Relaxed structures from a DFT study of a free-standing (001) film of 6 cation layers cut from polar orthorhombic (Pca21) HfO2; polar axis c, 1×2 cell, with 2 × (OH⁻ added on the positive face and H⁺ added on the negative face), doped with 2 Al for Hf and 1 O vacancy per 52 Å² cell

They can include metastable forms, forms that only their symmetry keeps from distorting, and reference structures, such as a clean host or a free molecule. Many lattices were held, and may come from another functional. Learned potentials proposed many of the starting structures, and made any amorphous part.

A film (2 Al, 4 H, 22 Hf and 49 O atoms), relaxed in r2SCAN+rVV10:
77
Lattice="5.0147 0 0 0 10.4495 0 0 0 30.6" pbc="T T F"
H 1.659 1.882 7.02
O 2.284 1.245 7.398
O 2.842 4.095 7.447
H 3.604 4.713 7.399
O 4.801 5.929 8.071
O 0.745 8.546 8.154
O 0.434 3.163 8.284
O 4.511 0.55 8.669
Hf 3.67 2.397 8.691
Hf 1.334 4.851 8.74
Hf 1.324 10.356 8.777
Hf 4.186 7.633 8.887
O 2.51 6.451 9.721
O 2.915 9.102 9.747
O 2.319 1.281 10.001
O 2.831 3.814 9.982
O 0.563 4.579 10.67
O 4.842 7.144 10.672
O 0.615 9.749 10.718
O 4.656 2.052 10.783
Hf 3.851 0.208 11.107
Hf 1.65 8.001 11.133
Hf 3.77 5.305 11.197
Hf 1.46 2.74 11.284
O 2.967 9.149 12.348
O 2.481 6.542 12.359
O 2.456 1.299 12.481
O 2.88 3.934 12.478
O 4.798 0.597 13.09
O 4.778 5.815 13.084
O 0.651 8.412 13.083
O 0.574 3.221 13.162
Hf 3.848 2.358 13.718
Hf 1.507 5.008 13.726
Hf 3.887 7.627 13.659
Hf 1.535 10.215 13.672
O 2.488 6.435 14.894
O 2.923 9.041 14.911
O 2.477 1.18 15.011
O 2.91 3.796 14.967
O 4.801 7.128 15.549
O 0.561 9.734 15.541
O 4.819 1.903 15.601
O 0.602 4.51 15.607
Hf 1.515 7.982 16.141
Hf 3.887 0.144 16.233
Hf 3.86 5.333 16.179
Hf 1.553 2.723 16.261
O 2.45 6.543 17.359
O 2.874 9.155 17.41
O 2.931 3.93 17.456
O 2.53 1.3 17.581
O 4.84 5.9 18.044
O 4.918 0.624 18.12
O 0.57 3.249 18.1
O 0.591 8.471 18.107
Hf 3.774 7.652 18.568
Hf 1.563 5.06 18.66
Hf 3.904 2.353 18.786
Hf 1.593 10.165 18.823
O 2.677 6.375 19.841
O 2.937 3.842 19.898
O 3.298 9.1 19.891
O 2.414 1.281 20.213
O 0.548 4.643 20.546
O 4.848 2.141 20.723
O 0.853 9.773 20.822
H 4.683 1.28 21.137
Hf 3.825 5.453 21.19
Hf 1.689 3.096 21.269
Al 4.371 8.938 21.342
Al 2.183 0.16 21.646
O 4.569 7.228 21.565
O 2.74 4.335 22.427
O 3.527 9.953 22.443
O 1.606 1.514 22.713
H 2.018 1.558 23.58

A film (2 Al, 4 H, 22 Hf and 49 O atoms), relaxed in r2SCAN+rVV10:
77
Lattice="5.0147 0 0 0 10.4495 0 0 0 30.6" pbc="T T F"
H 1.51 1.931 7.001
O 2.129 1.299 7.395
H 3.441 4.776 7.403
O 2.679 4.157 7.45
O 4.636 5.99 8.075
O 0.576 8.612 8.145
O 0.271 3.224 8.287
O 4.348 0.613 8.694
Hf 3.504 2.462 8.694
Hf 1.169 4.912 8.744
Hf 1.162 10.416 8.78
Hf 4.027 7.696 8.891
O 2.348 6.513 9.737
O 2.752 9.162 9.753
O 2.152 1.35 9.991
O 2.668 3.879 9.986
O 0.396 4.64 10.667
O 4.686 7.206 10.673
O 0.458 9.805 10.721
O 4.487 2.121 10.798
Hf 3.687 0.268 11.101
Hf 1.494 8.06 11.148
Hf 3.61 5.371 11.202
Hf 1.296 2.805 11.286
O 2.293 1.352 12.449
O 2.327 6.603 12.389
O 2.816 9.204 12.369
O 2.716 4.005 12.487
O 4.64 0.657 13.071
O 4.631 5.873 13.073
O 0.494 8.461 13.076
O 0.428 3.293 13.177
Hf 3.68 2.424 13.688
Hf 1.352 5.078 13.749
Hf 3.752 7.672 13.677
Hf 1.361 10.27 13.665
O 2.314 1.243 14.928
O 2.367 6.478 14.942
O 2.761 3.863 14.995
O 2.79 9.08 14.964
O 4.656 1.954 15.525
O 4.713 7.146 15.527
O 0.429 9.783 15.536
O 0.44 4.593 15.643
Hf 3.687 0.189 16.177
Hf 1.36 2.776 16.21
Hf 3.707 5.425 16.228
Hf 1.397 8.018 16.184
O 2.362 1.39 17.4
O 2.79 4.016 17.51
O 2.381 6.639 17.472
O 2.731 9.253 17.632
O 4.736 0.791 17.888
O 0.393 8.458 17.939
O 0.454 3.305 18.122
O 4.693 5.943 18.211
Hf 3.694 2.437 18.666
Hf 1.449 5.095 18.746
Hf 1.205 10.242 18.714
Hf 3.734 7.717 18.827
O 2.173 1.336 19.799
O 4.383 9.577 19.882
O 2.471 6.404 19.979
O 2.765 3.781 20.067
O 4.685 1.785 20.537
O 0.474 4.342 20.62
Al 1.274 2.688 20.696
O 1.857 9.394 20.673
O 4.76 7.167 20.793
Hf 3.821 5.343 21.046
Al 0.292 8.776 21.228
Hf 3.376 0.367 21.277
O 2.094 1.954 22.198
O 4.489 9.713 22.458
O 3.348 5.039 22.914
H 2.314 2.496 22.961
H 2.902 5.535 23.599

A film (2 Al, 4 H, 22 Hf and 49 O atoms), relaxed in r2SCAN+rVV10:
77
Lattice="5.0147 0 0 0 10.4495 0 0 0 30.4" pbc="T T F"
H 1.72 2.015 7.011
O 2.364 1.37 7.344
O 2.959 4.207 7.398
H 3.724 4.823 7.366
O 4.898 6.039 8.077
O 0.891 8.617 8.102
O 0.539 3.287 8.225
O 4.628 0.638 8.472
Hf 3.788 2.475 8.62
Hf 1.426 0.001 8.699
Hf 1.457 4.959 8.689
Hf 4.313 7.763 8.871
O 2.624 6.556 9.699
O 3.022 9.202 9.747
O 2.934 3.897 9.93
O 2.435 1.348 9.956
O 4.771 2.118 10.639
O 0.687 4.679 10.63
O 0.666 9.816 10.606
O 4.954 7.232 10.655
Hf 3.946 0.3 11.104
Hf 3.892 5.401 11.117
Hf 1.739 8.129 11.115
Hf 1.547 2.809 11.214
O 2.577 6.629 12.326
O 3.005 4.024 12.41
O 3.025 9.27 12.365
O 2.541 1.419 12.467
O 4.956 0.73 12.949
O 0.617 3.386 13.037
O 4.859 5.892 13.066
O 0.693 8.522 13.054
Hf 1.644 5.101 13.534
Hf 3.939 2.452 13.673
Hf 3.968 7.703 13.656
Hf 1.66 10.334 13.732
O 2.429 6.401 14.897
O 2.837 8.919 14.894
O 2.92 1.057 14.972
O 2.701 3.792 14.967
O 0.204 2.068 15.308
O 4.787 7.084 15.533
O 0.478 9.798 15.502
Al 4.356 0.624 15.905
Hf 1.48 8.036 16.042
Al 1.53 2.926 16.17
Hf 3.667 5.45 16.32
O 0.418 4.414 16.46
O 2.167 6.557 17.386
O 1.754 1.632 17.461
O 2.701 3.93 17.472
O 4.275 0.755 17.674
O 1.943 9.005 17.851
O 4.446 6.206 18.177
Hf 1.062 4.974 18.448
Hf 0.901 0.089 18.703
Hf 3.323 2.333 18.687
O 0 3.389 19.087
Hf 3.096 7.572 19.052
O 4.566 9.017 19.554
O 2.177 1.139 19.879
O 1.639 6.362 19.941
O 2.274 3.837 19.959
O 4.69 1.15 20.348
O 2.079 8.977 20.483
O 3.98 6.766 20.837
Hf 0.908 2.755 21.111
Hf 3.389 10.334 21.208
Hf 0.541 7.869 21.262
Hf 2.873 5.076 21.471
O 4.469 3.971 21.634
O 2.129 1.098 22.347
O 4.594 9.236 22.314
O 1.862 3.792 22.534
O 1.65 6.661 22.582
H 2.31 1.49 23.208
H 1.283 6.286 23.389

A film (2 Al, 4 H, 22 Hf and 49 O atoms), relaxed in r2SCAN+rVV10:
77
Lattice="5.0147 0 0 0 10.4495 0 0 0 30.9" pbc="T T F"
H 2.109 1.86 7.003
H 3.655 5.227 7.673
O 2.486 1.563 7.837
O 2.898 4.622 7.786
O 0.439 9.378 8.227
O 0.428 3.704 8.493
O 0.071 6.58 8.472
Hf 3.698 2.944 8.977
Hf 1.407 5.314 9.148
Hf 1.372 0.317 9.234
Hf 4.439 8.191 9.457
O 4.76 1.373 9.662
O 2.9 9.515 10.038
O 2.764 6.88 10.139
O 3.01 4.222 10.378
O 2.418 1.74 10.454
O 0.626 4.813 10.949
O 0.446 9.777 10.904
O 0.159 7.359 11.143
Hf 1.912 8.312 11.495
Hf 3.959 0.691 11.632
Hf 3.961 5.649 11.713
Hf 1.674 3.138 11.773
O 4.793 2.562 12.095
O 2.637 9.8 12.675
O 2.977 7.182 12.761
O 2.663 4.542 12.918
O 2.581 1.799 12.976
O 4.992 0.543 13.508
O 0.134 5.899 13.482
Al 1.562 10.351 14.022
Al 1.556 5.056 14.223
Hf 4.103 2.295 14.267
Hf 4.159 7.517 14.402
O 0.733 3.482 14.543
O 0.811 8.667 14.454
O 2.413 0.91 15.292
O 2.479 6.215 15.262
O 3.063 3.663 15.519
O 3.137 8.859 15.586
O 4.807 1.521 16.089
O 4.882 6.702 16.127
Hf 1.523 2.606 16.439
Hf 1.554 7.873 16.477
Hf 3.665 0.001 16.848
Hf 3.653 5.189 16.854
O 0.369 4.146 17.14
O 0.383 9.373 17.156
O 2.147 1.157 17.863
O 2.132 6.384 17.851
O 2.653 3.667 18.059
O 2.629 8.898 18.156
O 4.435 0.661 18.743
O 4.387 5.881 18.767
Hf 1.083 4.791 19.044
Hf 1.103 10.044 19.086
Hf 3.311 2.201 19.456
Hf 3.226 7.364 19.52
O 0.018 3.228 19.734
O 4.915 8.544 19.804
O 1.846 1.037 20.453
O 1.677 6.257 20.458
O 2.276 3.754 20.586
O 2.194 8.956 20.834
O 4.183 1.48 21.404
O 3.968 6.747 21.406
Hf 0.553 7.832 21.674
Hf 0.791 2.748 21.753
Hf 3.063 0.007 21.967
Hf 2.835 5.063 22.062
O 4.576 4.213 22.219
O 4.572 9.299 22.579
O 1.79 1.078 23.146
O 1.935 3.695 23.149
O 1.662 6.69 23.095
H 2.124 1.79 23.723
H 1.242 6.363 23.897

A film (2 Al, 4 H, 22 Hf and 49 O atoms), relaxed in r2SCAN+rVV10:
77
Lattice="5.0147 0 0 0 10.4495 0 0 0 30.7" pbc="T T F"
H 2.8 5.953 7.011
H 1.65 1.992 7.327
O 2.602 2.086 7.422
O 2.284 6.325 7.732
O 0.112 3.654 8.229
O 0.091 0.65 8.472
Hf 3.916 2.204 8.84
O 4.705 6.618 9.024
Al 3.131 7.357 8.984
Hf 1.021 5.137 9.069
O 2.455 8.935 9.343
Al 1.314 10.308 9.405
O 2.656 3.858 9.994
O 2.397 1.097 10.136
O 2.239 6.504 10.279
O 0.399 9.657 10.819
O 4.707 1.944 10.873
O 0.381 4.578 10.956
Hf 1.464 2.765 11.403
Hf 3.782 0.198 11.503
Hf 3.603 5.353 11.483
Hf 1.234 7.892 11.544
O 4.399 7.232 11.662
O 2.71 9.156 12.49
O 2.376 1.34 12.673
O 2.773 3.894 12.654
O 2.166 6.443 12.749
O 4.696 0.589 13.308
O 0.493 3.171 13.323
O 0.534 8.459 13.502
O 4.528 5.629 13.552
Hf 3.766 7.525 13.843
Hf 3.754 2.414 13.962
Hf 1.356 4.96 14.017
Hf 1.461 10.239 13.962
O 2.879 9.035 15.133
O 2.41 1.191 15.199
O 2.784 3.79 15.209
O 2.376 6.413 15.206
O 4.734 1.891 15.775
O 4.734 7.105 15.767
O 0.549 9.783 15.836
O 0.486 4.498 15.936
Hf 3.791 0.105 16.435
Hf 1.439 7.943 16.39
Hf 1.437 2.712 16.486
Hf 3.741 5.393 16.456
O 2.426 1.313 17.703
O 2.822 3.93 17.717
O 2.39 6.573 17.721
O 2.853 9.167 17.804
O 0.451 8.401 18.146
O 4.79 0.69 18.216
O 0.473 3.22 18.367
O 4.681 5.898 18.374
Hf 1.394 5.035 18.918
Hf 1.398 10.175 18.909
Hf 3.764 2.352 18.955
Hf 3.791 7.665 19.097
O 2.368 1.164 20.209
O 2.728 3.761 20.168
O 2.303 6.334 20.223
O 5 9.429 20.247
O 2.509 9.03 20.552
O 0.273 4.348 20.946
O 4.768 1.699 20.953
O 4.621 6.963 20.96
Hf 3.796 0.03 21.499
Hf 1.524 2.731 21.451
Hf 3.483 5.223 21.467
Hf 0.996 8.141 21.648
O 2.33 1.076 22.728
O 2.554 3.948 22.69
O 2.285 6.862 22.756
O 4.916 9.358 22.767
H 2.405 1.213 23.676
H 2.194 6.648 23.689

A film (2 Al, 4 H, 22 Hf and 49 O atoms), relaxed in r2SCAN+rVV10:
77
Lattice="5.0147 0 0 0 10.4495 0 0 0 30.7" pbc="T T F"
H 2.666 5.875 6.999
H 1.603 1.46 7.4
O 2.122 6.246 7.698
O 2.358 1.042 7.83
O 5.003 3.505 8.181
O 4.943 0.521 8.595
Hf 3.833 2.066 8.942
O 4.524 6.407 9.017
Al 3.003 7.253 8.953
Hf 0.909 4.998 9.068
Al 1.445 10.381 9.259
O 2.38 8.834 9.353
O 2.543 3.734 9.896
O 2.413 1.045 10.32
O 2.121 6.425 10.263
O 0.485 9.729 10.83
O 4.707 1.965 10.871
O 0.325 4.514 10.954
Hf 1.477 2.734 11.456
Hf 3.613 5.429 11.454
Hf 1.269 7.963 11.493
Hf 3.876 0.183 11.577
O 4.42 7.283 11.581
O 2.758 9.171 12.525
O 2.789 3.947 12.621
O 2.202 6.506 12.74
O 2.431 1.374 12.759
O 4.754 0.65 13.356
O 0.521 3.21 13.353
O 4.566 5.689 13.501
O 0.537 8.519 13.463
Hf 3.789 7.57 13.837
Hf 3.78 2.467 13.995
Hf 1.384 5.015 14.002
Hf 1.509 10.266 13.986
O 2.436 1.231 15.243
O 2.807 3.846 15.209
O 2.406 6.453 15.207
O 2.906 9.068 15.155
O 4.754 1.938 15.812
O 4.77 7.14 15.756
O 0.572 9.815 15.847
O 0.504 4.541 15.923
Hf 1.464 7.98 16.406
Hf 3.82 0.148 16.461
Hf 1.464 2.761 16.496
Hf 3.768 5.439 16.465
O 2.448 1.361 17.73
O 2.846 3.977 17.725
O 2.419 6.617 17.732
O 2.879 9.211 17.826
O 4.815 0.732 18.24
O 0.476 8.446 18.16
O 0.495 3.27 18.375
O 4.711 5.946 18.381
Hf 1.421 5.079 18.932
Hf 1.427 10.221 18.93
Hf 3.791 2.397 18.969
Hf 3.82 7.711 19.113
O 2.397 1.208 20.231
O 2.755 3.805 20.181
O 2.333 6.378 20.234
O 0.013 9.471 20.265
O 2.537 9.075 20.572
O 4.799 1.743 20.969
O 0.302 4.392 20.956
O 4.652 7.006 20.974
Hf 3.825 0.075 21.518
Hf 1.553 2.775 21.467
Hf 3.512 5.268 21.48
Hf 1.024 8.186 21.666
O 2.363 1.126 22.749
O 2.583 3.996 22.704
O 2.317 6.905 22.77
O 4.945 9.403 22.785
H 2.448 1.273 23.695
H 2.224 6.686 23.701

A film (2 Al, 4 H, 22 Hf and 49 O atoms), relaxed in r2SCAN+rVV10:
77
Lattice="5.0147 0 0 0 10.4495 0 0 0 31.1" pbc="T T F"
H 2.629 2.139 7.006
O 2.695 2.612 7.835
H 1.268 3.103 8.525
O 4.918 0.848 9.134
O 0.577 3.573 9.064
O 4.8 6.013 9.216
O 0.611 8.751 9.295
Hf 3.869 2.432 9.459
Hf 4.026 7.731 9.648
Al 1.168 5.132 9.919
Al 1.176 10.346 9.939
O 2.263 6.565 10.446
O 2.279 1.331 10.477
O 2.707 4.035 10.469
O 2.78 9.294 10.502
O 4.547 2.131 11.488
O 0.47 4.699 11.522
O 4.552 7.356 11.535
O 0.524 9.987 11.603
Hf 1.439 8.1 11.841
Hf 3.663 0.266 11.898
Hf 1.397 2.835 11.869
Hf 3.625 5.435 11.85
O 2.278 6.612 13.044
O 2.285 1.396 13.079
O 2.755 4.002 13.068
O 2.786 9.216 13.08
O 4.57 0.668 13.844
O 0.47 3.267 13.825
O 4.57 5.873 13.791
O 0.488 8.479 13.815
Hf 3.696 2.484 14.375
Hf 1.328 5.089 14.359
Hf 3.716 7.685 14.352
Hf 1.336 10.3 14.354
O 2.289 1.292 15.598
O 2.731 3.912 15.606
O 2.311 6.505 15.587
O 2.764 9.125 15.63
O 4.614 2.009 16.239
O 4.652 7.195 16.196
O 0.424 9.846 16.229
O 0.403 4.625 16.275
Hf 3.683 0.218 16.846
Hf 1.355 8.038 16.837
Hf 1.35 2.832 16.853
Hf 3.659 5.467 16.879
O 2.312 1.422 18.108
O 2.717 4.028 18.122
O 2.304 6.662 18.13
O 2.758 9.271 18.249
O 4.683 0.778 18.641
O 0.361 8.5 18.575
O 0.365 3.336 18.743
O 4.592 5.997 18.79
Hf 3.67 2.449 19.346
Hf 1.299 5.127 19.338
Hf 1.302 10.285 19.337
Hf 3.7 7.769 19.523
O 2.284 1.266 20.623
O 2.645 3.856 20.575
O 2.223 6.433 20.631
O 4.909 9.524 20.672
O 2.419 9.133 20.987
O 0.194 4.449 21.34
O 4.688 1.8 21.364
O 4.537 7.063 21.384
Hf 3.711 0.136 21.919
Hf 1.441 2.83 21.861
Hf 3.4 5.323 21.872
Hf 0.907 8.247 22.079
O 2.244 1.183 23.145
O 2.469 4.053 23.098
O 2.198 6.955 23.172
O 4.829 9.468 23.192
H 2.315 1.32 24.093
H 2.088 6.706 24.094

A film (2 Al, 4 H, 22 Hf and 49 O atoms), relaxed in r2SCAN+rVV10:
77
Lattice="5.0147 0 0 0 10.4495 0 0 0 30.4" pbc="T T F"
H 1.719 6.525 6.98
O 2.372 0.052 7.2
H 3.296 0.319 7.154
O 2.366 6.191 7.609
O 0.068 8.74 8.057
O 4.75 1.393 8.355
O 4.901 5.784 8.448
Hf 1.078 10.35 8.638
Hf 3.824 7.388 8.69
Al 1.457 5.258 9.042
Al 3.666 2.354 9.299
O 2.726 3.871 9.53
O 2.294 1.31 9.846
O 2.673 9.064 9.787
O 2.338 6.442 10.046
O 0.506 4.493 10.546
O 4.646 7.215 10.662
O 0.411 9.852 10.67
O 4.467 2.055 10.904
Hf 3.609 0.075 11.157
Hf 1.354 2.744 11.192
Hf 3.787 5.38 11.166
Hf 1.42 8.02 11.178
O 2.767 3.928 12.305
O 2.264 1.281 12.409
O 2.774 9.145 12.421
O 2.359 6.555 12.463
O 4.694 5.815 13.021
O 4.603 0.555 13.112
O 0.484 3.231 13.106
O 0.468 8.439 13.083
Hf 3.728 2.363 13.61
Hf 1.432 5.017 13.677
Hf 3.745 7.602 13.686
Hf 1.356 10.23 13.694
O 2.35 1.206 14.914
O 2.804 3.808 14.884
O 2.389 6.4 14.954
O 2.805 9.028 14.961
O 4.689 1.901 15.496
O 4.735 7.086 15.493
O 0.472 4.533 15.582
O 0.468 9.743 15.563
Hf 1.404 2.74 16.145
Hf 3.735 0.14 16.156
Hf 3.737 5.362 16.209
Hf 1.415 7.94 16.176
O 2.369 1.337 17.418
O 2.771 3.934 17.427
O 2.372 6.574 17.469
O 2.816 9.185 17.572
O 4.742 0.695 17.945
O 0.417 8.404 17.905
O 0.415 3.249 18.04
O 4.656 5.906 18.108
Hf 1.357 10.199 18.65
Hf 3.727 2.36 18.658
Hf 1.361 5.033 18.654
Hf 3.751 7.679 18.847
O 2.338 1.175 19.935
O 2.703 3.766 19.886
O 2.277 6.34 19.957
O 4.969 9.444 19.991
O 2.477 9.043 20.304
O 0.251 4.356 20.647
O 4.741 1.712 20.676
O 4.594 6.974 20.703
Hf 3.766 0.046 21.235
Hf 1.497 2.738 21.173
Hf 3.459 5.232 21.189
Hf 0.963 8.159 21.396
O 2.527 3.959 22.41
O 2.295 1.093 22.458
O 2.252 6.87 22.49
O 4.882 9.379 22.51
H 2.372 1.239 23.405
H 2.161 6.645 23.42

A film (2 Al, 4 H, 22 Hf and 49 O atoms), relaxed in r2SCAN+rVV10:
77
Lattice="5.0147 0 0 0 10.4495 0 0 0 30.4" pbc="T T F"
H 1.317 3.539 7.001
H 2.934 0.639 7.1
O 2.184 1.139 7.442
O 1.823 3.755 7.789
O 0.019 9.012 7.918
O 5.008 5.98 8.253
O 4.473 1.529 8.693
Al 2.914 2.45 8.706
Hf 0.858 0.13 8.782
Hf 4.007 7.568 8.803
Al 1.333 5.062 9.045
O 2.365 6.474 9.635
O 2.607 9.208 9.661
O 2.778 3.906 9.871
O 2.074 1.458 9.979
O 0.44 4.569 10.54
O 4.689 7.264 10.622
O 0.304 9.896 10.646
Hf 3.675 5.349 11.133
Hf 1.482 8.125 11.12
Hf 3.565 0.336 11.172
O 4.431 2.145 11.407
Hf 1.292 2.859 11.367
O 2.379 6.643 12.288
O 2.803 9.237 12.324
O 2.719 4.055 12.429
O 2.193 1.331 12.481
O 4.697 5.875 12.967
O 0.525 8.491 13.007
O 4.551 0.519 13.299
O 0.539 3.33 13.32
Hf 3.769 2.414 13.631
Hf 3.793 7.68 13.613
Hf 1.376 10.277 13.73
Hf 1.41 5.139 13.752
O 2.369 1.283 14.935
O 2.866 3.9 14.923
O 2.464 6.507 14.89
O 2.843 9.086 14.916
O 4.81 7.145 15.406
O 4.713 1.988 15.554
O 0.528 9.796 15.6
O 0.555 4.652 15.67
Hf 3.778 0.213 16.138
Hf 1.456 2.81 16.155
Hf 3.771 5.431 16.203
Hf 1.466 8 16.167
O 2.408 1.392 17.419
O 2.831 3.994 17.439
O 2.42 6.625 17.433
O 2.864 9.239 17.547
O 4.776 0.741 17.946
O 0.469 8.448 17.899
O 0.473 3.295 18.066
O 4.698 5.973 18.101
Hf 1.401 5.088 18.641
Hf 1.401 10.255 18.634
Hf 3.773 2.415 18.657
Hf 3.8 7.745 18.845
O 2.378 1.229 19.93
O 2.745 3.822 19.885
O 2.326 6.398 19.932
O 5.007 9.496 19.977
O 2.518 9.099 20.289
O 0.293 4.419 20.649
O 4.782 1.77 20.671
O 4.635 7.034 20.7
Hf 3.805 0.106 21.223
Hf 1.538 2.798 21.168
Hf 3.498 5.29 21.18
Hf 1.004 8.22 21.387
O 2.567 4.02 22.406
O 2.341 1.153 22.452
O 2.292 6.924 22.475
O 4.925 9.441 22.498
H 2.426 1.302 23.398
H 2.187 6.68 23.399
